Relaxed crystal structures

NaU2Cl6 (P-3), relaxed in r2SCAN+rVV10:
{"group": "P-3", "cell": {"a": 7.566, "c": 4.31}, "sites": [["Na", "1a", 0, 0, 0], ["U", "2d", "1/3", "2/3", 0.2561], ["Cl", "6g", 0.3817, 0.0829, 0.249]]}

NaU2Cl6 (P-3), relaxed in r2SCAN+U:
{"group": "P-3", "cell": {"a": 7.603, "c": 4.42}, "sites": [["Na", "1a", 0, 0, 0], ["U", "2d", "1/3", "2/3", 0.2566], ["Cl", "6g", 0.3835, 0.0839, 0.2481]]}

ThCl4 (I41/amd), no spin, relaxed in r2SCAN+rVV10:
{"group": "I4_1/amd", "origin": 1, "cell": {"a": 8.508, "c": 7.465}, "sites": [["Th", "4a", 0, 0, 0], ["Cl", "16h", 0, 0.3129, 0.9228]]}

AgUCl4 (P3), relaxed in r2SCAN+rVV10:
{"group": "P3", "cell": {"a": 7.416, "c": 8.606}, "sites": [["Ag", "1a", 0, 0, 0.005], ["Ag", "1a", 0, 0, 0.3617], ["Ag", "1b", "1/3", "2/3", 0.1066], ["U", "1b", "1/3", "2/3", 0.6197], ["U", "1c", "2/3", "1/3", 0.3625], ["U", "1c", "2/3", "1/3", 0.8654], ["Cl", "3d", 0.3838, 0.0887, 0.1149], ["Cl", "3d", 0.3861, 0.0841, 0.6131], ["Cl", "3d", 0.6168, 0.917, 0.3676], ["Cl", "3d", 0.6218, 0.9209, 0.86]]}

NaLaCl4 (P3), no spin, relaxed in r2SCAN+rVV10:
{"group": "P3", "cell": {"a": 7.493, "c": 8.808}, "sites": [["Na", "1a", 0, 0, 0.005], ["Na", "1a", 0, 0, 0.5009], ["Na", "1b", "1/3", "2/3", 0.121], ["La", "1b", "1/3", "2/3", 0.623], ["La", "1c", "2/3", "1/3", 0.366], ["La", "1c", "2/3", "1/3", 0.8792], ["Cl", "3d", 0.3855, 0.0882, 0.1225], ["Cl", "3d", 0.3881, 0.0859, 0.6222], ["Cl", "3d", 0.6201, 0.9196, 0.3806], ["Cl", "3d", 0.6217, 0.9209, 0.8639]]}

Ca3U2Cl12 (P-3), relaxed in r2SCAN+rVV10:
{"group": "P-3", "cell": {"a": 7.447, "c": 8.54}, "sites": [["Ca", "1a", 0, 0, 0], ["Ca", "2d", "1/3", "2/3", 0.1306], ["U", "2d", "1/3", "2/3", 0.6183], ["Cl", "6g", 0.3826, 0.0877, 0.1226], ["Cl", "6g", 0.3877, 0.0825, 0.6275]]}

Cd3U2Cl12 (P-3), relaxed in r2SCAN+rVV10:
{"group": "P-3", "cell": {"a": 7.224, "c": 8.671}, "sites": [["Cd", "1a", 0, 0, 0], ["Cd", "2d", "1/3", "2/3", 0.1348], ["U", "2d", "1/3", "2/3", 0.6206], ["Cl", "6g", 0.3772, 0.0835, 0.1218], ["Cl", "6g", 0.3845, 0.0843, 0.6285]]}

La2Cd3Cl12 (P-3), no spin, relaxed in r2SCAN+rVV10:
{"group": "P-3", "cell": {"a": 6.929, "c": 9.875}, "sites": [["Cd", "1a", 0, 0, 0], ["Cd", "2d", "1/3", "2/3", 0.1868], ["La", "2d", "1/3", "2/3", 0.6231], ["Cl", "6g", 0.3609, 0.0469, 0.1306], ["Cl", "6g", 0.3682, 0.0822, 0.6151]]}

Pb3La2Cl12 (P-3), no spin, relaxed in r2SCAN+rVV10:
{"group": "P-3", "cell": {"a": 7.626, "c": 8.817}, "sites": [["Pb", "1a", 0, 0, 0], ["Pb", "2d", "1/3", "2/3", 0.1402], ["La", "2d", "1/3", "2/3", 0.6176], ["Cl", "6g", 0.3853, 0.0905, 0.132], ["Cl", "6g", 0.387, 0.0808, 0.6208]]}

Cs2UCl6 (P-3m1), relaxed in r2SCAN+rVV10:
{"group": "P-3m1", "cell": {"a": 7.422, "c": 5.998}, "sites": [["U", "1a", 0, 0, 0], ["Cs", "2d", "1/3", "2/3", 0.7362], ["Cl", "6i", 0.1691, 0.8309, 0.2445]]}
